Relaxed crystal structures

LiCeNi2P2 (P-3m1), relaxed in r2SCAN:
{"group": "P-3m1", "cell": {"a": 3.896, "c": 6.518}, "sites": [["Li", "1a", 0, 0, 0], ["Ce", "1b", 0, 0, 0.5], ["Ni", "2d", "1/3", "2/3", 0.1562], ["P", "2d", "1/3", "2/3", 0.7873]]}

KCeNi2P2 (P-3m1), relaxed in r2SCAN:
{"group": "P-3m1", "cell": {"a": 3.895, "c": 8.981}, "sites": [["K", "1a", 0, 0, 0], ["Ce", "1b", 0, 0, 0.5], ["Ni", "2d", "1/3", "2/3", 0.283], ["P", "2d", "1/3", "2/3", 0.7137]]}

KCeNi2As2 (P-3m1), relaxed in r2SCAN:
{"group": "P-3m1", "cell": {"a": 4.041, "c": 9.061}, "sites": [["K", "1a", 0, 0, 0], ["Ce", "1b", 0, 0, 0.5], ["Ni", "2d", "1/3", "2/3", 0.2912], ["As", "2d", "1/3", "2/3", 0.7183]]}

NaCeNi2P2 (P-3m1), relaxed in r2SCAN:
{"group": "P-3m1", "cell": {"a": 3.871, "c": 8.15}, "sites": [["Na", "1a", 0, 0, 0], ["Ce", "1b", 0, 0, 0.5], ["Ni", "2d", "1/3", "2/3", 0.2573], ["P", "2d", "1/3", "2/3", 0.7362]]}

SrCe2N3 (P-3m1), relaxed in r2SCAN:
{"group": "P-3m1", "cell": {"a": 3.632, "c": 8.95}, "sites": [["Sr", "1a", 0, 0, 0], ["N", "1b", 0, 0, 0.5], ["Ce", "2d", "1/3", "2/3", 0.6671], ["N", "2d", "1/3", "2/3", 0.197]]}

BaCeNi2P2 (P-3m1), relaxed in r2SCAN:
{"group": "P-3m1", "cell": {"a": 3.993, "c": 8.553}, "sites": [["Ba", "1a", 0, 0, 0], ["Ce", "1b", 0, 0, 0.5], ["Ni", "2d", "1/3", "2/3", 0.285], ["P", "2d", "1/3", "2/3", 0.7211]]}

BaCeRh2P2 (P-3m1), relaxed in PBE:
{"group": "P-3m1", "cell": {"a": 4.093, "c": 8.846}, "sites": [["Ba", "1a", 0, 0, 0], ["Ce", "1b", 0, 0, 0.5], ["Rh", "2d", "1/3", "2/3", 0.2667], ["P", "2d", "1/3", "2/3", 0.7108]]}

RbCeNi2As2 (P-3m1), relaxed in r2SCAN:
{"group": "P-3m1", "cell": {"a": 4.05, "c": 9.387}, "sites": [["Rb", "1a", 0, 0, 0], ["Ce", "1b", 0, 0, 0.5], ["Ni", "2d", "1/3", "2/3", 0.2986], ["As", "2d", "1/3", "2/3", 0.7097]]}

KCeNi2As2 (P-3m1), relaxed in PBE:
{"group": "P-3m1", "cell": {"a": 4.079, "c": 9.12}, "sites": [["K", "1a", 0, 0, 0], ["Ce", "1b", 0, 0, 0.5], ["Ni", "2d", "1/3", "2/3", 0.2914], ["As", "2d", "1/3", "2/3", 0.7151]]}

KCeNi2Sb2 (P-3m1), relaxed in PBE:
{"group": "P-3m1", "cell": {"a": 4.292, "c": 9.693}, "sites": [["K", "1a", 0, 0, 0], ["Ce", "1b", 0, 0, 0.5], ["Ni", "2d", "1/3", "2/3", 0.3219], ["Sb", "2d", "1/3", "2/3", 0.7271]]}

BaCeNi2Si2 (P-3m1), relaxed in PBE:
{"group": "P-3m1", "cell": {"a": 4.067, "c": 8.946}, "sites": [["Ba", "1a", 0, 0, 0], ["Ce", "1b", 0, 0, 0.5], ["Ni", "2d", "1/3", "2/3", 0.2858], ["Si", "2d", "1/3", "2/3", 0.7204]]}

LiCeRh2P2 (P-3m1), relaxed in r2SCAN:
{"group": "P-3m1", "cell": {"a": 4.031, "c": 6.688}, "sites": [["Li", "1a", 0, 0, 0], ["Ce", "1b", 0, 0, 0.5], ["Rh", "2d", "1/3", "2/3", 0.1356], ["P", "2d", "1/3", "2/3", 0.7772]]}

LiCeCo2P2 (P-3m1), relaxed in r2SCAN:
{"group": "P-3m1", "cell": {"a": 3.826, "c": 6.583}, "sites": [["Li", "1a", 0, 0, 0], ["Ce", "1b", 0, 0, 0.5], ["Co", "2d", "1/3", "2/3", 0.1284], ["P", "2d", "1/3", "2/3", 0.7908]]}
